Relaxed structures from a DFT study of these cases:
- MoCl5 adsorbed on a full inhibitor layer of butanethiol (bound by BuSH → C4H9S* + ½ H2; 5.6 per nm²) on bare TiN(100)
- the reaction [C4H9S]* + MoCl5 → Cl* + [C4H9S]MoCl4* at a full inhibitor layer of butanethiol (bound by BuSH → C4H9S* + ½ H2; 5.6 per nm²) on bare TiN(100)
- the reaction MoCl5 → MoCl4* + Cl* at a full inhibitor layer of butanethiol (bound by BuSH → C4H9S* + ½ H2; 5.6 per nm²) on bare TiN(100)
- MoCl5 adsorbed on a full inhibitor layer of butanethiol (bound by BuSH → C4H9S* + ½ H2; 5.6 per nm²), less one molecule per cell, on bare TiN(100)
- the reaction [C4H9S]* + MoCl5 → Cl* + [C4H9S]MoCl4 at a full inhibitor layer of butanethiol (bound by BuSH → C4H9S* + ½ H2; 5.6 per nm²), less one molecule per cell, on bare TiN(100)
- the reaction MoCl5 → MoCl4* + Cl* at a full inhibitor layer of butanethiol (bound by BuSH → C4H9S* + ½ H2; 5.6 per nm²), less one molecule per cell, on bare TiN(100)

They can include metastable forms and reference structures, such as a clean host or a free molecule. Learned potentials proposed many of the starting structures, and made any amorphous part.

A slab (C32ClH72N80S8Ti80), relaxed in r2SCAN+rVV10 with the first 80 atoms held:
273
Lattice="13.3585 0 0 0 13.3585 0 0 0 30" pbc="T T F"
N 0 0 6
N 6.679 0 6
Ti 4.676 0.668 6
Ti 11.355 0.668 6
N 2.672 1.336 6
N 9.351 1.336 6
Ti 0.668 2.004 6
Ti 7.347 2.004 6
N 5.343 2.672 6
N 12.023 2.672 6
Ti 3.34 3.34 6
Ti 10.019 3.34 6
N 1.336 4.008 6
N 8.015 4.008 6
Ti 6.011 4.676 6
Ti 12.691 4.676 6
N 4.008 5.343 6
N 10.687 5.343 6
Ti 2.004 6.011 6
Ti 8.683 6.011 6
N 0 6.679 6
N 6.679 6.679 6
Ti 4.676 7.347 6
Ti 11.355 7.347 6
N 2.672 8.015 6
N 9.351 8.015 6
Ti 0.668 8.683 6
Ti 7.347 8.683 6
N 5.343 9.351 6
N 12.023 9.351 6
Ti 3.34 10.019 6
Ti 10.019 10.019 6
N 1.336 10.687 6
N 8.015 10.687 6
Ti 6.011 11.355 6
Ti 12.691 11.355 6
N 4.008 12.023 6
N 10.687 12.023 6
Ti 2.004 12.691 6
Ti 8.683 12.691 6
Ti 0 0 8.112
Ti 6.679 0 8.112
N 4.676 0.668 8.112
N 11.355 0.668 8.112
Ti 2.672 1.336 8.112
Ti 9.351 1.336 8.112
N 0.668 2.004 8.112
N 7.347 2.004 8.112
Ti 5.343 2.672 8.112
Ti 12.023 2.672 8.112
N 3.34 3.34 8.112
N 10.019 3.34 8.112
Ti 1.336 4.008 8.112
Ti 8.015 4.008 8.112
N 6.011 4.676 8.112
N 12.691 4.676 8.112
Ti 4.008 5.343 8.112
Ti 10.687 5.343 8.112
N 2.004 6.011 8.112
N 8.683 6.011 8.112
Ti 0 6.679 8.112
Ti 6.679 6.679 8.112
N 4.676 7.347 8.112
N 11.355 7.347 8.112
Ti 2.672 8.015 8.112
Ti 9.351 8.015 8.112
N 0.668 8.683 8.112
N 7.347 8.683 8.112
Ti 5.343 9.351 8.112
Ti 12.023 9.351 8.112
N 3.34 10.019 8.112
N 10.019 10.019 8.112
Ti 1.336 10.687 8.112
Ti 8.015 10.687 8.112
N 6.011 11.355 8.112
N 12.691 11.355 8.112
Ti 4.008 12.023 8.112
Ti 10.687 12.023 8.112
N 2.004 12.691 8.112
N 8.683 12.691 8.112
N 6.688 0.007 10.242
Ti 4.686 0.687 10.226
Ti 11.376 0.679 10.231
N 2.673 1.342 10.249
Ti 0.644 1.993 10.226
Ti 7.35 2.043 10.245
Ti 10.026 3.309 10.246
Ti 3.369 3.355 10.236
Ti 6.006 4.638 10.232
Ti 12.676 4.674 10.224
N 10.677 5.338 10.242
Ti 1.987 6.018 10.222
Ti 8.673 5.995 10.227
N 6.671 6.671 10.242
Ti 4.666 7.352 10.219
Ti 11.341 7.359 10.215
Ti 0.68 8.693 10.226
Ti 7.341 8.694 10.206
Ti 3.325 10.012 10.229
Ti 10.03 10.019 10.221
Ti 6.01 11.342 10.206
Ti 12.678 11.355 10.239
Ti 2.021 12.677 10.22
Ti 8.696 12.686 10.224
N 9.354 1.327 10.28
N 5.346 2.668 10.266
N 12.024 2.675 10.257
N 1.336 4.003 10.252
N 8.021 4.009 10.283
N 4.003 5.35 10.275
N 13.345 6.685 10.258
N 2.67 8.008 10.268
N 9.338 8.015 10.254
N 12.027 9.347 10.27
N 5.331 9.355 10.255
N 1.329 10.694 10.266
N 8.022 10.681 10.258
N 4.017 12.021 10.267
N 10.688 12.031 10.268
N 0.013 13.347 10.282
Ti 6.687 0.002 12.228
Ti 2.694 1.342 12.244
Ti 1.308 4.021 12.25
Ti 10.666 5.34 12.234
Ti 6.676 6.688 12.227
N 7.274 8.665 12.246
N 6.072 11.374 12.235
N 8.622 12.644 12.241
N 4.68 0.646 12.335
N 11.421 0.675 12.261
N 0.702 1.989 12.326
N 5.998 4.688 12.334
N 12.677 4.715 12.32
N 1.923 5.99 12.278
N 8.677 6.039 12.332
N 11.272 7.325 12.262
N 4.719 7.389 12.252
N 0.719 8.716 12.265
N 3.278 9.992 12.292
N 10.066 10.047 12.278
Ti 8.029 10.634 12.339
N 12.623 11.325 12.289
N 2.082 12.713 12.258
Ti 9.383 1.319 12.383
N 7.37 1.993 12.369
N 10.038 3.32 12.37
N 3.324 3.357 12.361
Ti 4 5.356 12.392
Ti 13.339 6.7 12.366
Ti 2.686 7.975 12.366
Ti 9.34 8.029 12.367
Ti 12.032 9.323 12.356
Ti 5.322 9.393 12.367
Ti 1.336 10.713 12.381
Ti 4.036 11.995 12.369
Ti 10.662 12.044 12.38
Ti 0.027 13.326 12.398
Ti 5.33 2.676 12.52
Ti 12.062 2.664 12.486
Ti 8.017 4.002 12.496
S 10.055 0.037 14.523
S 3.628 6.629 14.52
S 12.952 7.94 14.514
S 8.884 9.194 14.538
S 4.956 10.787 14.52
S 0.895 12.073 14.523
H 7.732 12.71 14.645
H 2.807 2.469 14.79
S 12.649 2.653 14.783
Cl 8.09 4.239 14.804
H 6.728 8.14 14.765
H 3.515 0.833 14.944
S 5.224 2.556 14.877
H 1.48 5.658 15.024
H 10.783 6.986 14.977
H 12.027 11.27 14.984
H 2.783 9.937 15.134
C 3.584 1.875 15.295
C 7.624 8.202 15.401
C 8.553 12.812 15.371
H 10.918 4.188 15.51
C 11.718 7.089 15.544
H 8.019 7.187 15.512
H 10.399 2.512 15.577
C 2.422 5.767 15.575
C 12.937 11.395 15.583
H 12.101 6.084 15.748
C 3.726 10.097 15.67
C 11.231 3.182 15.803
H 2.822 4.768 15.773
H 8.745 11.806 15.753
H 13.253 10.397 15.897
H 4.094 9.115 15.977
H 7.977 1.403 16.081
H 12.398 13.293 16.429
C 8.154 0.401 16.489
H 6.067 13.25 16.54
H 1.841 7.535 16.642
H 11.018 8.817 16.596
H 6.746 9.748 16.602
H 3.126 11.966 16.551
H 1.238 2.226 16.695
C 3.365 1.932 16.804
C 11.475 7.851 16.837
C 7.242 8.782 16.754
C 12.661 12.29 16.781
H 1.716 0.56 16.869
C 2.193 6.524 16.875
H 5.464 7.583 16.915
C 3.513 10.994 16.879
H 10.644 11.598 17.057
H 8.992 0.485 17.191
C 1.945 1.573 17.216
H 3.61 2.942 17.154
C 6.913 13.286 17.236
H 4.081 1.26 17.29
C 11.562 3.132 17.286
H 0.219 5.782 17.267
H 9.634 6.846 17.326
H 12.439 8.065 17.314
H 8.151 8.982 17.334
H 3.149 6.633 17.401
H 1.58 10.201 17.393
H 4.477 11.186 17.365
H 0.217 12.391 17.376
H 12.01 2.16 17.526
H 12.325 3.882 17.525
C 6.333 7.837 17.533
H 7.068 12.258 17.588
H 6.861 6.892 17.707
C 11.548 11.735 17.662
H 9.804 4.258 17.818
C 1.185 5.827 17.781
C 10.59 7.083 17.81
H 1.492 4.787 17.938
C 2.549 10.364 17.88
H 9.617 2.532 17.976
H 11.062 6.12 18.037
H 11.83 10.737 18.02
H 6.405 1.86 18.066
C 10.322 3.352 18.148
H 2.918 9.371 18.161
C 6.59 0.84 18.412
H 10.961 0.283 18.509
C 1.735 1.679 18.72
H 5.34 9.371 18.701
C 11.25 12.643 18.848
C 5.881 8.434 18.859
H 9.887 8.82 18.903
H 1.971 12.203 18.869
H 5.704 0.502 18.955
H 0.727 1.37 19.005
H 0.73 7.575 18.982
H 7.423 0.871 19.12
H 1.874 2.708 19.064
C 1.022 6.53 19.121
C 10.348 7.849 19.103
C 2.363 11.217 19.127
H 2.446 1.056 19.269
H 5.221 7.755 19.403
H 6.737 8.653 19.502
H 10.438 12.251 19.464
H 12.131 12.754 19.486
C 10.658 3.449 19.629
H 11.291 8.036 19.624
H 3.316 11.367 19.642
H 0.261 6.049 19.738
H 1.961 6.524 19.682
H 11.322 4.296 19.825
H 9.693 7.299 19.781
H 1.671 10.756 19.833
H 11.169 2.547 19.975
H 9.762 3.58 20.238
